Relaxed structures from a DFT study of these cases:
- Pt (Fm-3m)
- pseudomorphic Pt on Ir(110)

They can include metastable forms and reference structures, such as a clean host or a free molecule. Learned potentials proposed many of the starting structures, and made any amorphous part.

Whole layers (Ir11Pt, net moment 0.5 μB), relaxed in r2SCAN+rVV10 with the first 3 atoms held:
12
Lattice="2.7111 0 0 0 3.834 0 0 0 35.6" pbc="T T F"
Ir 0 0 2
Ir 1.355 1.917 3.355
Ir 0 0 4.711
Ir 1.355 1.917 6.071
Ir 0 0 7.401
Ir 1.355 1.917 8.771
Ir 0 0 10.124
Ir 1.355 1.917 11.487
Ir 0 0 12.82
Ir 1.355 1.917 14.17
Ir 0 0 15.518
Pt 1.355 1.917 16.852

Whole layers (Ir11Pt), relaxed in PBEsol with the first 3 atoms held:
12
Lattice="2.7085 0 0 0 3.8304 0 0 0 35.5665" pbc="T T F"
Ir 0 0 1.998
Ir 1.354 1.915 3.352
Ir 0 0 4.707
Ir 1.354 1.915 6.061
Ir 0 0 7.392
Ir 1.354 1.915 8.76
Ir 0 0 10.11
Ir 1.354 1.915 11.471
Ir 0 0 12.805
Ir 1.354 1.915 14.148
Ir 0 0 15.5
Pt 1.354 1.915 16.822

Whole layers (Ir11Pt), relaxed in rev-vdW-DF2 with the first 3 atoms held:
12
Lattice="2.7288 0 0 0 3.8591 0 0 0 35.8332" pbc="T T F"
Ir 0 0 2.013
Ir 1.364 1.93 3.377
Ir 0 0 4.742
Ir 1.364 1.93 6.11
Ir 0 0 7.449
Ir 1.364 1.93 8.828
Ir 0 0 10.188
Ir 1.364 1.93 11.56
Ir 0 0 12.904
Ir 1.364 1.93 14.261
Ir 0 0 15.618
Pt 1.364 1.93 16.965

Whole layers (Ir11Pt), relaxed in RPBE with the first 3 atoms held:
12
Lattice="2.7481 0 0 0 3.8864 0 0 0 36.0866" pbc="T T F"
Ir 0 0 2.027
Ir 1.374 1.943 3.401
Ir 0 0 4.775
Ir 1.374 1.943 6.154
Ir 0 0 7.5
Ir 1.374 1.943 8.889
Ir 0 0 10.259
Ir 1.374 1.943 11.64
Ir 0 0 12.992
Ir 1.374 1.943 14.36
Ir 2.748 0 15.725
Pt 1.374 1.943 17.087

Whole layers (Ir11Pt2), relaxed in PBEsol with the first 3 atoms held:
13
Lattice="2.7085 0 0 0 3.8304 0 0 0 35.5665" pbc="T T F"
Ir 0 0 1.998
Ir 1.354 1.915 3.352
Ir 0 0 4.707
Ir 1.354 1.915 6.067
Ir 0 0 7.382
Ir 1.354 1.915 8.765
Ir 0 0 10.113
Ir 1.355 1.915 11.454
Ir 0.001 0 12.834
Ir 1.355 1.915 14.153
Ir 0.001 0 15.486
Pt 1.356 1.915 16.912
Pt 0.002 0 18.219

Whole layers (Ir11Pt2), relaxed in rev-vdW-DF2 with the first 3 atoms held:
13
Lattice="2.7288 0 0 0 3.8591 0 0 0 35.8332" pbc="T T F"
Ir 0 0 2.013
Ir 1.364 1.93 3.377
Ir 0 0 4.742
Ir 1.364 1.93 6.114
Ir 0 0 7.437
Ir 1.364 1.93 8.832
Ir 0 0 10.189
Ir 1.365 1.93 11.54
Ir 0.001 0 12.931
Ir 1.365 1.93 14.258
Ir 0.001 0 15.602
Pt 1.365 1.93 17.041
Pt 0.001 0 18.372

Whole layers (Ir11Pt2), relaxed in RPBE with the first 3 atoms held:
13
Lattice="2.7481 0 0 0 3.8864 0 0 0 36.0866" pbc="T T F"
Ir 0 0 2.027
Ir 1.374 1.943 3.401
Ir 0 0 4.775
Ir 1.374 1.943 6.158
Ir 0 0 7.488
Ir 1.375 1.943 8.894
Ir 0.002 0 10.26
Ir 1.378 1.943 11.619
Ir 0.005 0 13.023
Ir 1.38 1.943 14.357
Ir 0.006 0 15.711
Pt 1.379 1.943 17.166
Pt 0.005 0 18.512

Whole layers (Ir11Pt2), relaxed in r2SCAN+rVV10 with the first 3 atoms held:
13
Lattice="2.7111 0 0 0 3.834 0 0 0 35.6" pbc="T T F"
Ir 0 0 2
Ir 1.355 1.917 3.355
Ir 0 0 4.711
Ir 1.357 1.917 6.077
Ir 0.003 0 7.389
Ir 1.36 1.917 8.777
Ir 0.005 0 10.125
Ir 1.362 1.917 11.467
Ir 0.008 0 12.852
Ir 1.364 1.917 14.168
Ir 0.009 0 15.506
Pt 1.365 1.917 16.935
Pt 0.01 0 18.251

Whole layers (Ir11Pt2), relaxed in r2SCAN+rVV10 with the first 3 atoms held:
13
Lattice="2.7111 0 0 0 3.834 0 0 0 35.6" pbc="T T F"
Ir 0 0 2
Ir 1.355 1.917 3.355
Ir 0 0 4.711
Ir 1.355 1.917 6.079
Ir 0 0 7.394
Ir 1.355 1.917 8.772
Ir 0 0 10.137
Ir 1.355 1.917 11.461
Ir 0 0 12.834
Ir 1.355 1.917 14.173
Ir 0 0 15.507
Pt 1.355 1.917 16.901
Pt 1.355 0 18.587

Whole layers (Ir11Pt2), relaxed in r2SCAN+rVV10 with the first 3 atoms held:
13
Lattice="2.7111 0 0 0 3.834 0 0 0 35.6" pbc="T T F"
Ir 0 0 2
Ir 1.355 1.917 3.355
Ir 0 0 4.711
Ir 1.355 1.917 6.079
Ir 0 0 7.39
Ir 1.355 1.917 8.78
Ir 0 0 10.122
Ir 1.355 1.917 11.465
Ir 0 0 12.833
Ir 1.355 1.917 14.195
Ir 0 0 15.461
Pt 0 1.917 17.207
Pt 1.355 0 18.457

Whole layers (Ir11Pt2), relaxed in r2SCAN+rVV10 with the first 3 atoms held:
13
Lattice="2.7111 0 0 0 3.834 0 0 0 35.6" pbc="T T F"
Ir 0 0 2
Ir 1.355 1.917 3.355
Ir 0 0 4.711
Ir 1.355 1.917 6.078
Ir 0 0 7.39
Ir 1.355 1.917 8.777
Ir 0 0 10.12
Ir 1.355 1.917 11.468
Ir 0 0 12.828
Ir 1.355 1.917 14.197
Ir 0 0 15.453
Pt 0 1.917 17.145
Pt 0 0 18.842

Whole layers (Ir11Pt3), relaxed in PBEsol with the first 3 atoms held:
14
Lattice="2.7085 0 0 0 3.8304 0 0 0 35.5665" pbc="T T F"
Ir 0 0 1.998
Ir 1.354 1.915 3.352
Ir 0 0 4.707
Ir 1.354 1.915 6.066
Ir 2.708 0 7.388
Ir 1.354 1.915 8.76
Ir 0 0 10.117
Ir 1.355 1.915 11.463
Ir 0.001 0 12.819
Ir 1.354 1.915 14.169
Ir 2.708 0 15.484
Pt 1.353 1.915 16.882
Pt 2.708 0 18.374
Pt 1.353 1.915 19.663

Whole layers (Ir11Pt3), relaxed in rev-vdW-DF2 with the first 3 atoms held:
14
Lattice="2.7288 0 0 0 3.8591 0 0 0 35.8332" pbc="T T F"
Ir 0 0 2.013
Ir 1.364 1.93 3.377
Ir 0 0 4.742
Ir 1.364 1.93 6.113
Ir 2.727 0 7.443
Ir 1.362 1.93 8.826
Ir 2.725 0 10.193
Ir 1.36 1.93 11.547
Ir 2.724 0 12.913
Ir 1.359 1.93 14.273
Ir 2.723 0 15.597
Pt 1.359 1.93 17.012
Pt 2.723 0 18.518
Pt 1.359 1.93 19.836

Whole layers (Ir11Pt3), relaxed in RPBE with the first 3 atoms held:
14
Lattice="2.7481 0 0 0 3.8864 0 0 0 36.0866" pbc="T T F"
Ir 0 0 2.027
Ir 1.374 1.943 3.401
Ir 0 0 4.775
Ir 1.374 1.943 6.159
Ir 0 0 7.495
Ir 1.374 1.943 8.89
Ir 0.001 0 10.267
Ir 1.375 1.943 11.63
Ir 0.001 0 13.006
Ir 1.374 1.943 14.376
Ir 2.747 0 15.705
Pt 1.371 1.943 17.139
Pt 2.744 0 18.668
Pt 1.369 1.943 19.998

Whole layers (Ir11Pt3), relaxed in r2SCAN+rVV10 with the first 3 atoms held:
14
Lattice="2.7111 0 0 0 3.834 0 0 0 35.6" pbc="T T F"
Ir 0 0 2
Ir 1.355 1.917 3.355
Ir 0 0 4.711
Ir 1.356 1.917 6.076
Ir 0 0 7.398
Ir 1.355 1.917 8.774
Ir 0 0 10.126
Ir 1.355 1.917 11.477
Ir 0 0 12.83
Ir 1.355 1.917 14.173
Ir 2.711 0 15.507
Pt 1.355 1.917 16.945
Pt 2.71 0 18.354
Pt 2.708 1.917 20.04

Whole layers (Ir11Pt3, net moment 0.4 μB), relaxed in r2SCAN+rVV10 with the first 3 atoms held:
14
Lattice="2.7111 0 0 0 3.834 0 0 0 35.6" pbc="T T F"
Ir 0 0 2
Ir 1.355 1.917 3.355
Ir 0 0 4.711
Ir 1.355 1.917 6.076
Ir 2.71 0 7.396
Ir 1.354 1.917 8.77
Ir 2.709 0 10.13
Ir 1.353 1.917 11.474
Ir 2.709 0 12.831
Ir 1.353 1.917 14.183
Ir 2.709 0 15.497
Pt 1.353 1.917 16.904
Pt 2.709 0 18.401
Pt 1.353 1.917 19.702

Whole layers (Ir11Pt3), relaxed in r2SCAN+rVV10 with the first 3 atoms held:
14
Lattice="2.7111 0 0 0 3.834 0 0 0 35.6" pbc="T T F"
Ir 0 0 2
Ir 1.355 1.917 3.355
Ir 0 0 4.711
Ir 1.355 1.917 6.076
Ir 0 0 7.397
Ir 1.355 1.917 8.768
Ir 0 0 10.133
Ir 1.355 1.917 11.469
Ir 0 0 12.83
Ir 1.355 1.917 14.178
Ir 0 0 15.511
Pt 1.355 1.917 16.876
Pt 1.355 0 18.631
Pt 1.355 1.917 20.294

Whole layers (Ir11Pt3), relaxed in r2SCAN+rVV10 with the first 3 atoms held:
14
Lattice="2.7111 0 0 0 3.834 0 0 0 35.6" pbc="T T F"
Ir 0 0 2
Ir 1.355 1.917 3.355
Ir 0 0 4.711
Ir 1.356 1.917 6.078
Ir 0 0 7.392
Ir 1.356 1.917 8.778
Ir 0 0 10.119
Ir 1.356 1.917 11.469
Ir 2.711 0 12.822
Ir 1.355 1.917 14.197
Ir 0.004 0 15.455
Pt 0.045 1.917 17.196
Pt 1.407 0 18.664
Pt 0.054 1.917 19.988

Whole layers (Ir11Pt3), relaxed in r2SCAN+rVV10 with the first 3 atoms held:
14
Lattice="2.7111 0 0 0 3.834 0 0 0 35.6" pbc="T T F"
Ir 0 0 2
Ir 1.355 1.917 3.355
Ir 0 0 4.711
Ir 1.355 1.917 6.077
Ir 0 0 7.392
Ir 1.355 1.917 8.778
Ir 0 0 10.117
Ir 1.355 1.917 11.466
Ir 0 0 12.822
Ir 1.355 1.917 14.192
Ir 0 0 15.462
Pt 0 1.917 17.226
Pt 1.355 0 18.572
Pt 1.355 1.917 20.238

Whole layers (Ir11Pt3, net moment 0.9 μB), relaxed in r2SCAN+rVV10 with the first 3 atoms held:
14
Lattice="2.7111 0 0 0 3.834 0 0 0 35.6" pbc="T T F"
Ir 0 0 2
Ir 1.355 1.917 3.355
Ir 0 0 4.711
Ir 1.355 1.917 6.077
Ir 0 0 7.392
Ir 1.355 1.917 8.776
Ir 0 0 10.121
Ir 1.355 1.917 11.468
Ir 0 0 12.82
Ir 1.355 1.917 14.198
Ir 0 0 15.451
Pt 0 1.917 17.142
Pt 0 0 19.047
Pt 1.355 1.917 20.115

Whole layers (Ir11Pt3), relaxed in r2SCAN+rVV10 with the first 3 atoms held:
14
Lattice="2.7111 0 0 0 3.834 0 0 0 35.6" pbc="T T F"
Ir 0 0 2
Ir 1.355 1.917 3.355
Ir 0 0 4.711
Ir 1.355 1.917 6.076
Ir 0 0 7.393
Ir 1.355 1.917 8.776
Ir 0 0 10.118
Ir 1.355 1.917 11.469
Ir 0 0 12.819
Ir 1.355 1.917 14.206
Ir 0 0 15.452
Pt 0 1.917 17.169
Pt 0 0 18.939
Pt 0 1.917 20.593

Whole layers (Ir11Pt, net moment 0.7 μB), relaxed in r2SCAN+rVV10 with the first 3 atoms held:
12
Lattice="2.7111 0 0 0 3.834 0 0 0 35.6" pbc="T T F"
Ir 0 0 2
Ir 1.355 1.917 3.355
Ir 0 0 4.711
Ir 1.355 1.917 6.068
Ir 0 0 7.407
Ir 1.355 1.917 8.757
Ir 0 0 10.122
Ir 1.355 1.917 11.493
Ir 0 0 12.815
Ir 1.355 1.917 14.175
Pt 0 0 15.628
Ir 1.355 1.917 16.819

Whole layers (Ir11Pt), relaxed in PBEsol with the first 3 atoms held:
12
Lattice="2.7085 0 0 0 3.8304 0 0 0 35.5665" pbc="T T F"
Ir 0 0 1.998
Ir 1.354 1.915 3.352
Ir 0 0 4.707
Ir 1.354 1.915 6.058
Ir 0 0 7.397
Ir 1.354 1.915 8.749
Ir 0 0 10.108
Ir 1.354 1.915 11.477
Ir 0 0 12.801
Ir 1.354 1.915 14.152
Pt 0 0 15.607
Ir 1.354 1.915 16.795

Whole layers (Ir11Pt), relaxed in rev-vdW-DF2 with the first 3 atoms held:
12
Lattice="2.7288 0 0 0 3.8591 0 0 0 35.8332" pbc="T T F"
Ir 0 0 2.013
Ir 1.364 1.93 3.377
Ir 0 0 4.742
Ir 1.364 1.93 6.106
Ir 0 0 7.454
Ir 1.364 1.93 8.816
Ir 0 0 10.184
Ir 1.364 1.93 11.565
Ir 0 0 12.898
Ir 1.364 1.93 14.26
Pt 0 0 15.729
Ir 1.364 1.93 16.93

Whole layers (Ir11Pt), relaxed in RPBE with the first 3 atoms held:
12
Lattice="2.7481 0 0 0 3.8864 0 0 0 36.0866" pbc="T T F"
Ir 0 0 2.027
Ir 1.374 1.943 3.401
Ir 0 0 4.775
Ir 1.374 1.943 6.15
Ir 0 0 7.506
Ir 1.374 1.943 8.877
Ir 0 0 10.256
Ir 1.375 1.943 11.647
Ir 0.001 0 12.986
Ir 1.375 1.943 14.36
Pt 0.002 0 15.847
Ir 1.377 1.943 17.047
